Relaxed structures: Pa-3 MgTe2(110) on R3m InSe(0001)

2 cells of MgTe2(110) on 10 of InSe(0001), with [001] along [10-10]; the film is strained by +0.9% and −1.1% in the plane and +0.2% along its normal. The learned potential PET-MAD placed the film on the substrate, for up to three pairs of terminations. DFT then relaxed up to 6 Å on each side of the interface, with the rest of the substrate held and the rest of the film rigid, and the same atoms of each slab alone.

The interface (60 In, 36 Mg, 60 Se and 72 Te atoms), relaxed in r2SCAN+rVV10:
228
Lattice="0 6.9663 0 -20.11 0 0 0 0 60.48" pbc="T T F"
Se -20.105 0.006 6.713
Se -16.083 0.006 6.713
Se -12.061 0.006 6.713
Se -8.039 0.006 6.713
Se -4.017 0.006 6.713
Se -18.094 3.489 6.713
Se -14.072 3.489 6.713
Se -10.05 3.489 6.713
Se -6.028 3.489 6.713
Se -2.006 3.489 6.713
In -20.105 2.328 7.986
In -16.083 2.328 7.986
In -12.061 2.328 7.986
In -8.039 2.328 7.986
In -4.017 2.328 7.986
In -18.094 5.812 7.986
In -14.072 5.812 7.986
In -10.05 5.812 7.986
In -6.028 5.812 7.986
In -2.006 5.812 7.986
In -16.088 2.322 10.782
In -12.066 2.322 10.782
In -8.044 2.322 10.782
In -4.022 2.322 10.782
In 0 2.322 10.782
In -18.099 5.805 10.782
In -14.077 5.805 10.782
In -10.055 5.805 10.782
In -6.033 5.805 10.782
In -2.011 5.805 10.782
Se -16.088 0 12.052
Se -12.066 0 12.052
Se -8.044 0 12.052
Se -4.022 0 12.052
Se 0 0 12.052
Se -18.099 3.483 12.052
Se -14.077 3.483 12.052
Se -10.055 3.483 12.052
Se -6.033 3.483 12.052
Se -2.011 3.483 12.052
Se -16.088 2.322 15.156
Se -12.066 2.322 15.156
Se -8.044 2.322 15.156
Se -4.022 2.322 15.156
Se 0 2.322 15.156
Se -18.099 5.805 15.156
Se -14.077 5.805 15.156
Se -10.055 5.805 15.156
Se -6.033 5.805 15.156
Se -2.011 5.805 15.156
In -18.099 1.161 16.426
In -14.077 1.161 16.426
In -10.055 1.161 16.426
In -6.033 1.161 16.426
In -2.011 1.161 16.426
In -16.088 4.644 16.426
In -12.066 4.644 16.426
In -8.044 4.644 16.426
In -4.022 4.644 16.426
In 0 4.644 16.426
In -18.099 1.161 19.214
In -14.077 1.161 19.214
In -10.055 1.161 19.214
In -6.033 1.161 19.214
In -2.011 1.161 19.214
In -16.088 4.644 19.214
In -12.066 4.644 19.214
In -8.044 4.644 19.214
In -4.022 4.644 19.214
In 0 4.644 19.214
Se -16.088 2.322 20.484
Se -12.066 2.322 20.484
Se -8.044 2.322 20.484
Se -4.022 2.322 20.484
Se 0 2.322 20.484
Se -18.099 5.805 20.484
Se -14.077 5.805 20.484
Se -10.055 5.805 20.484
Se -6.033 5.805 20.484
Se -2.011 5.805 20.484
Se -18.099 1.161 23.589
Se -14.077 1.161 23.589
Se -10.055 1.161 23.589
Se -6.033 1.161 23.589
Se -2.011 1.161 23.589
Se -16.088 4.644 23.589
Se -12.066 4.644 23.589
Se -8.044 4.644 23.589
Se -4.022 4.644 23.589
Se 0 4.644 23.589
In -12.067 0.004 24.835
In -4.021 0.006 24.836
In -16.092 6.961 24.837
In -8.044 0 24.862
In -18.099 3.485 24.869
In -14.082 3.482 24.86
In -10.053 3.487 24.854
In -6.038 3.483 24.865
In -2.003 3.482 24.863
In -20.106 6.959 24.856
In -12.073 0.074 27.599
In -4.023 0.087 27.604
In -10.038 3.498 27.642
In -20.097 6.926 27.637
In -16.101 6.925 27.597
In -8.053 0.03 27.652
In -18.095 3.465 27.67
In -14.112 3.474 27.653
In -6.074 3.486 27.668
In -1.967 3.463 27.662
Se -12.073 4.701 28.839
Se -4.018 4.702 28.818
Se -18.085 1.123 28.89
Se -14.121 1.126 28.88
Se -1.981 1.129 28.911
Se -10.072 1.19 28.916
Se -6.033 1.168 28.939
Se -16.095 4.646 28.943
Se -20.095 4.63 28.97
Se -8.06 4.684 28.953
Te -12.808 3.087 31.526
Te -3.544 3.122 31.504
Te -19.384 1.147 32.511
Te -7.093 2.675 32.452
Te -17.171 2.841 32.468
Te -9.287 0.946 32.655
Mg -13.183 5.481 32.948
Mg -8.284 5.227 33.018
Mg -18.36 5.422 32.99
Mg -3.225 5.449 33.007
Te -13.289 1.283 33.612
Te -3.235 1.283 33.608
Te -0.734 4.617 34.032
Te -10.816 4.578 34.09
Mg -15.798 2.038 35.006
Mg -5.741 1.975 35.016
Mg -10.69 1.796 35.102
Mg -0.637 1.867 35.05
Te -14.642 4.675 35.213
Te -6.795 6.249 35.155
Te -16.854 6.319 35.175
Te -4.586 4.615 35.311
Te -0.653 6.224 36.289
Te -10.685 6.182 36.37
Te -18.265 2.731 36.483
Te -8.201 2.721 36.487
Te -14.354 1.17 37.641
Te -4.299 1.17 37.641
Te -12.081 2.752 37.639
Te -2.026 2.752 37.639
Mg -18.248 5.444 37.641
Mg -13.218 5.447 37.638
Mg -8.193 5.444 37.641
Mg -3.163 5.447 37.638
Te -18.25 1.173 38.778
Te -8.195 1.173 38.778
Te -15.737 4.659 38.998
Te -5.682 4.659 38.998
Mg -15.732 1.96 40.132
Mg -10.704 1.957 40.136
Mg -5.677 1.96 40.132
Mg -0.649 1.957 40.136
Te -19.624 4.656 40.134
Te -9.569 4.656 40.134
Te -11.842 6.232 40.135
Te -1.786 6.232 40.135
Te -15.728 6.229 41.271
Te -5.673 6.229 41.271
Te -13.215 2.743 41.495
Te -3.16 2.743 41.495
Te -19.382 1.17 42.63
Te -9.327 1.17 42.63
Te -17.108 2.752 42.628
Te -7.053 2.752 42.628
Mg -18.245 5.447 42.628
Mg -13.22 5.444 42.63
Mg -8.19 5.447 42.628
Mg -3.165 5.444 42.63
Te -13.222 1.173 43.768
Te -3.167 1.173 43.768
Te -10.71 4.659 43.987
Te -0.655 4.659 43.987
Mg -15.732 1.957 45.125
Mg -10.705 1.96 45.121
Mg -5.677 1.957 45.125
Mg -0.65 1.96 45.121
Te -14.596 4.656 45.123
Te -4.541 4.656 45.123
Te -16.869 6.232 45.124
Te -6.814 6.232 45.124
Te -10.7 6.229 46.26
Te -0.645 6.229 46.26
Te -18.242 2.743 46.484
Te -8.188 2.743 46.484
Te -14.354 1.17 47.62
Te -4.299 1.17 47.62
Te -12.081 2.752 47.617
Te -2.026 2.752 47.617
Mg -18.248 5.444 47.619
Mg -13.218 5.447 47.617
Mg -8.193 5.444 47.619
Mg -3.163 5.447 47.617
Te -18.231 1.197 48.778
Te -8.176 1.197 48.778
Te -15.732 4.682 48.906
Te -5.677 4.682 48.906
Te -19.659 4.577 50.04
Te -9.604 4.577 50.04
Te -11.798 6.24 49.968
Te -1.743 6.24 49.968
Mg -10.655 1.903 50.236
Mg -0.6 1.903 50.236
Mg -15.747 2.093 50.177
Mg -5.692 2.093 50.177
Te -15.619 6.301 51.172
Te -5.564 6.301 51.172
Te -13.149 2.619 51.689
Te -3.094 2.619 51.689
Mg -18.131 5.546 52.158
Mg -8.076 5.546 52.158
Mg -13.195 5.469 52.256
Mg -3.14 5.469 52.256
Te -19.326 1.128 52.734
Te -9.271 1.128 52.734
Te -17.146 2.874 52.65
Te -7.091 2.874 52.65
Te -13.24 0.825 53.814
Te -3.185 0.825 53.814

The strained slab of Pa-3 MgTe2(110) alone (36 Mg and 72 Te atoms), relaxed in r2SCAN+rVV10:
108
Lattice="0 6.9663 0 -20.11 0 0 0 0 35.84" pbc="T T F"
Te -13.253 3.067 6.712
Te -3.2 3.066 6.712
Te -17.158 2.795 7.783
Te -7.103 2.795 7.782
Te -19.351 1.068 7.865
Te -9.296 1.068 7.865
Mg -13.246 5.401 8.248
Mg -3.192 5.4 8.249
Mg -18.349 5.352 8.362
Mg -8.293 5.353 8.362
Te -13.297 1.289 8.848
Te -3.243 1.288 8.849
Te -10.807 4.596 9.36
Te -0.753 4.596 9.36
Mg -10.688 1.832 10.347
Mg -0.634 1.832 10.347
Mg -15.793 2.024 10.299
Mg -5.738 2.024 10.298
Te -16.839 6.308 10.5
Te -6.784 6.308 10.5
Te -14.639 4.654 10.564
Te -4.585 4.654 10.564
Te -10.708 6.208 11.617
Te -0.654 6.208 11.617
Te -18.263 2.728 11.777
Te -8.208 2.728 11.777
Te -14.358 1.173 12.932
Te -4.303 1.173 12.932
Te -12.085 2.755 12.93
Te -2.03 2.755 12.93
Mg -18.252 5.447 12.932
Mg -13.221 5.45 12.929
Mg -8.197 5.447 12.932
Mg -3.166 5.45 12.929
Te -18.254 1.175 14.069
Te -8.199 1.175 14.069
Te -15.741 4.662 14.289
Te -5.686 4.662 14.289
Mg -15.736 1.962 15.423
Mg -10.708 1.96 15.426
Mg -5.681 1.962 15.423
Mg -0.653 1.96 15.426
Te -19.627 4.659 15.425
Te -9.572 4.659 15.425
Te -11.845 6.234 15.426
Te -1.79 6.234 15.426
Te -15.732 6.232 16.561
Te -5.677 6.232 16.561
Te -13.219 2.746 16.786
Te -3.164 2.746 16.786
Te -19.386 1.173 17.921
Te -9.33 1.173 17.921
Te -17.112 2.755 17.919
Te -7.057 2.755 17.919
Mg -18.249 5.45 17.918
Mg -13.224 5.447 17.921
Mg -8.194 5.45 17.918
Mg -3.169 5.447 17.921
Te -13.226 1.175 19.059
Te -3.171 1.175 19.059
Te -10.714 4.662 19.278
Te -0.659 4.662 19.278
Mg -15.735 1.96 20.416
Mg -10.709 1.962 20.412
Mg -5.68 1.96 20.416
Mg -0.654 1.962 20.412
Te -14.6 4.659 20.414
Te -4.545 4.659 20.414
Te -16.873 6.234 20.415
Te -6.818 6.234 20.415
Te -10.704 6.232 21.551
Te -0.649 6.232 21.551
Te -18.246 2.746 21.775
Te -8.191 2.746 21.775
Te -14.358 1.173 22.91
Te -4.303 1.173 22.91
Te -12.085 2.755 22.908
Te -2.03 2.755 22.908
Mg -18.252 5.447 22.91
Mg -13.221 5.45 22.908
Mg -8.197 5.447 22.91
Mg -3.166 5.45 22.908
Te -18.235 1.2 24.069
Te -8.18 1.2 24.069
Te -15.735 4.685 24.197
Te -5.68 4.685 24.197
Te -19.663 4.58 25.331
Te -9.608 4.58 25.331
Te -11.801 6.243 25.259
Te -1.746 6.243 25.259
Mg -10.659 1.906 25.526
Mg -0.604 1.906 25.526
Mg -15.75 2.096 25.468
Mg -5.695 2.096 25.468
Te -15.623 6.304 26.463
Te -5.568 6.304 26.463
Te -13.153 2.622 26.98
Te -3.098 2.622 26.98
Mg -18.135 5.549 27.449
Mg -8.08 5.549 27.449
Mg -13.198 5.471 27.547
Mg -3.143 5.471 27.547
Te -17.149 2.877 27.941
Te -7.094 2.877 27.941
Te -19.329 1.131 28.025
Te -9.274 1.131 28.025
Te -13.243 0.827 29.105
Te -3.188 0.827 29.105
